Relaxed structures from a DFT study of one Cr atom on free-standing graphene with a four-atom hole (one C and its three neighbours)

They can include metastable forms and reference structures, such as a clean host or a free molecule. Learned potentials proposed many of the starting structures, and made any amorphous part.

A slab (C68Cr), relaxed in r2SCAN+rVV10:
69
Lattice="14.7285 0 0 -7.3642 12.7552 0 0 0 14" pbc="T T F"
C 7.352 0.003 0.032
Cr 0.006 0.602 0.031
C 2.424 1.344 0.029
C 12.29 1.331 0.034
C 4.908 1.412 0.031
C 7.354 1.425 0.031
C 9.802 1.409 0.034
C 1.239 2.083 0.029
C 3.677 2.089 0.03
C 6.132 2.137 0.03
C 8.577 2.136 0.032
C 11.035 2.081 0.035
C 13.476 2.073 0.034
C -1.244 3.486 0.036
C 1.224 3.494 0.032
C 3.673 3.524 0.03
C 11.036 3.518 0.035
C 6.131 3.561 0.029
C 8.577 3.56 0.031
C -0.012 4.21 0.036
C 2.447 4.233 0.032
C 12.261 4.228 0.036
C 4.901 4.263 0.029
C 7.354 4.284 0.029
C 9.807 4.26 0.033
C -0.013 5.629 0.036
C -2.475 5.656 0.036
C 2.452 5.659 0.033
C 4.911 5.7 0.03
C 7.353 5.718 0.03
C 9.795 5.698 0.033
C -1.241 6.353 0.037
C 1.215 6.353 0.035
C 3.678 6.393 0.031
C 6.136 6.442 0.029
C 8.569 6.442 0.031
C 11.027 6.392 0.034
C -3.706 7.82 0.034
C -1.24 7.774 0.036
C 1.213 7.774 0.034
C 3.679 7.819 0.031
C 6.143 7.896 0.03
C 8.559 7.897 0.031
C -2.463 8.494 0.034
C -0.014 8.487 0.035
C 2.435 8.492 0.033
C -4.932 8.565 0.032
C 4.904 8.564 0.03
C 7.349 8.674 0.03
C -2.453 9.913 0.034
C -0.014 9.911 0.035
C 2.423 9.91 0.033
C -4.923 10.001 0.031
C 4.892 9.998 0.029
C 7.346 10.219 0.03
C -3.654 10.622 0.033
C -1.23 10.625 0.034
C 1.202 10.624 0.034
C 3.623 10.617 0.032
C -6.061 10.829 0.03
C 6.023 10.834 0.029
C -3.695 12.03 0.033
C -1.237 12.043 0.032
C 1.212 12.042 0.033
C 3.669 12.024 0.034
C -4.938 12.645 0.031
C 4.919 12.628 0.034
C -2.463 12.754 0.032
C 2.439 12.751 0.034

A slab (C68Cr, net moment 1 μB), relaxed in r2SCAN+rVV10:
69
Lattice="14.7285 0 0 -7.3642 12.7552 0 0 0 14" pbc="T T F"
C 7.343 -0.001 0.03
C 9.795 0.009 0.028
Cr -0.19 0.564 0.03
C 2.353 1.254 0.032
C 4.873 1.388 0.032
C 7.327 1.421 0.03
C 9.77 1.424 0.029
C 12.229 1.392 0.03
C 1.175 2.015 0.031
C 3.619 2.032 0.032
C 6.097 2.124 0.031
C 8.544 2.142 0.03
C 10.987 2.12 0.03
C 13.416 2.116 0.033
C 1.196 3.447 0.03
C -1.271 3.511 0.03
C 3.638 3.482 0.031
C 11.004 3.547 0.03
C 6.104 3.551 0.031
C 8.55 3.567 0.03
C -0.022 4.2 0.03
C 2.421 4.198 0.03
C 4.872 4.242 0.03
C 12.235 4.248 0.031
C 7.327 4.284 0.03
C 9.778 4.278 0.03
C -0.01 5.621 0.03
C 2.445 5.638 0.03
C -2.484 5.667 0.031
C 4.899 5.688 0.029
C 7.34 5.721 0.03
C 9.782 5.709 0.03
C -1.237 6.348 0.03
C 1.22 6.345 0.03
C 3.672 6.384 0.029
C 6.129 6.445 0.029
C 11.02 6.399 0.03
C 8.56 6.45 0.03
C -3.696 7.821 0.031
C -1.223 7.765 0.03
C 1.228 7.77 0.029
C 3.689 7.819 0.029
C 6.158 7.909 0.029
C 8.568 7.9 0.03
C -2.445 8.481 0.031
C 0.004 8.48 0.03
C 2.452 8.496 0.029
C -4.918 8.569 0.031
C 4.918 8.576 0.028
C 7.377 8.692 0.029
C -2.423 9.893 0.031
C 0.009 9.904 0.03
C 2.451 9.919 0.028
C -4.886 9.995 0.031
C 4.926 10.016 0.027
C 7.411 10.254 0.029
C -3.619 10.593 0.032
C -1.21 10.614 0.031
C 1.221 10.625 0.029
C 3.654 10.636 0.028
C 6.093 10.823 0.027
C -5.968 10.915 0.031
C -3.695 11.99 0.032
C -1.24 12.031 0.031
C 1.211 12.046 0.029
C 3.674 12.05 0.028
C -5.004 12.501 0.032
C -2.479 12.73 0.032
C 4.893 12.709 0.028

A slab (C68Cr), relaxed in r2SCAN+rVV10:
69
Lattice="14.7285 0 0 -7.3642 12.7552 0 0 0 14" pbc="T T F"
Cr 0.067 0.59 6.993
C 12.314 1.308 6.992
C 2.448 1.355 7.001
C 4.923 1.41 7.003
C 7.369 1.418 7.003
C 9.818 1.397 6.999
C 1.262 2.09 6.998
C 3.697 2.093 7.004
C 6.148 2.132 7.003
C 8.593 2.126 6.998
C 11.056 2.063 6.991
C 13.502 2.051 6.988
C -1.228 3.469 6.987
C 1.24 3.496 7
C 3.69 3.526 7.007
C 11.052 3.503 6.984
C 6.146 3.556 7.003
C 8.593 3.55 6.992
C 0 4.203 6.994
C 2.462 4.233 7.007
C 9.823 4.248 6.984
C 12.276 4.213 6.982
C 4.916 4.261 7.008
C 7.369 4.276 6.997
C -2.464 5.645 6.982
C -0.004 5.623 6.997
C 2.462 5.656 7.011
C 4.922 5.695 7.01
C 7.365 5.711 6.996
C 9.807 5.687 6.982
C -1.233 6.345 6.99
C 1.223 6.347 7.008
C 3.688 6.388 7.015
C 6.147 6.435 7.005
C 8.58 6.434 6.987
C 11.037 6.383 6.98
C -3.7 7.812 6.982
C -1.235 7.768 6.994
C 1.218 7.767 7.013
C 3.685 7.812 7.019
C 6.149 7.887 7.006
C 8.565 7.889 6.988
C -2.459 8.488 6.988
C -0.009 8.48 7.005
C 2.44 8.483 7.02
C -4.927 8.559 6.984
C 4.91 8.555 7.015
C 7.352 8.666 6.997
C -2.451 9.909 6.992
C -0.011 9.904 7.008
C 2.425 9.9 7.02
C -4.923 9.996 6.988
C 4.893 9.987 7.014
C 7.341 10.209 6.998
C -3.653 10.62 6.99
C -1.227 10.619 7.001
C 1.205 10.615 7.015
C 3.625 10.605 7.018
C -6.07 10.813 6.992
C 6.016 10.832 7.004
C -3.688 12.03 6.996
C -1.229 12.038 7.003
C 1.22 12.033 7.011
C 3.676 12.01 7.011
C 4.934 12.599 7.001
C -4.923 12.663 6.998
C 2.449 12.74 7.008
C -2.453 12.751 7
C -0.002 12.751 7.006

A slab (C68Cr), relaxed in r2SCAN+rVV10:
69
Lattice="14.7285 0 0 -7.3642 12.7552 0 0 0 14" pbc="T T F"
C 7.355 0.014 0.001
C 9.849 0.027 0.001
C 12.328 0.05 0.001
C 2.197 1.292 0.002
C 4.816 1.399 0.001
C 7.34 1.427 0.001
C 9.851 1.442 0.001
C 12.376 1.449 0
C 0.999 2.13 0.001
C 3.537 2.059 0.001
C 6.082 2.117 0.001
C 8.593 2.135 0.001
C -1.093 2.188 0.001
C 11.097 2.161 0.001
C 1.163 3.527 0.001
C 3.609 3.492 0.001
C 6.101 3.531 0.001
C 8.583 3.55 0.001
C -1.201 3.572 0.001
C 11.059 3.566 0.001
C 2.411 4.231 0.002
C 4.865 4.224 0.001
C 7.344 4.247 0.001
C -2.446 4.272 0.001
C -0.007 4.316 0.001
C 9.817 4.262 0.001
C -2.447 5.689 0.001
C 0.005 5.708 0.002
C 2.443 5.664 0.002
C 4.895 5.655 0.002
C 7.358 5.667 0.002
C 9.819 5.676 0.001
C -3.679 6.391 0.001
C -1.224 6.409 0.001
C 1.239 6.406 0.002
C 3.678 6.376 0.002
C 6.134 6.38 0.002
C 8.591 6.378 0.002
C -3.673 7.809 0.002
C -1.215 7.818 0.001
C 1.25 7.823 0.002
C 3.7 7.805 0.002
C 6.159 7.812 0.002
C 8.607 7.8 0.002
C -4.902 8.514 0.002
C -2.442 8.514 0.001
C 0.019 8.529 0.001
C 2.482 8.53 0.002
C 4.933 8.52 0.002
C 7.404 8.525 0.003
C -4.892 9.944 0.002
C -2.437 9.929 0.001
C 0.023 9.947 0.001
C 4.961 9.949 0.003
C 2.495 9.956 0.001
C 7.421 9.98 0.003
C -3.653 10.614 0.002
C -1.212 10.647 0.001
C 6.189 10.638 0.003
C -6.05 10.707 0.003
C 1.254 10.658 0.001
C 3.725 10.664 0.002
C -3.749 12.024 0.002
C -1.249 12.06 0.001
C 1.242 12.075 0.001
C 3.74 12.093 0.001
Cr 6.87 12.436 0.001
C -5.033 12.6 0.002
C -2.508 12.748 0.001
